Relaxed crystal structures

La3In5 (Cmcm), relaxed in r2SCAN+rVV10:
{"group": "Cmcm", "cell": {"a": 10.364, "b": 8.437, "c": 10.648}, "sites": [["La", "4c", 0, 0.1353, 0.25], ["La", "8e", 0.2964, 0, 0], ["In", "4c", 0, 0.5182, 0.25], ["In", "8f", 0, 0.1927, 0.5535], ["In", "8g", 0.2075, 0.7889, 0.25]]}

ErScIn6 (P4/mmm), relaxed in r2SCAN+rVV10:
{"group": "P4/mmm", "cell": {"a": 4.513, "c": 9.03}, "sites": [["Er", "1a", 0, 0, 0], ["Sc", "1b", 0, 0, 0.5], ["In", "1c", 0.5, 0.5, 0], ["In", "1d", 0.5, 0.5, 0.5], ["In", "4i", 0, 0.5, 0.2555]]}

La5In3 (I4/mcm), relaxed in r2SCAN+rVV10:
{"group": "I4/mcm", "cell": {"a": 12.911, "c": 6.229}, "sites": [["La", "4b", 0, 0.5, 0.25], ["La", "16k", 0.0867, 0.2206, 0], ["In", "4a", 0, 0, 0.25], ["In", "8h", 0.1604, 0.6604, 0]]}

Ac3In11 (Immm), relaxed in r2SCAN+rVV10:
{"group": "Immm", "cell": {"a": 4.884, "b": 11.093, "c": 14.532}, "sites": [["Ac", "2a", 0, 0, 0], ["Ac", "4i", 0, 0, 0.3203], ["In", "2d", 0.5, 0, 0.5], ["In", "4h", 0, 0.2135, 0.5], ["In", "8l", 0, 0.2719, 0.1439], ["In", "8l", 0, 0.3722, 0.3354]]}
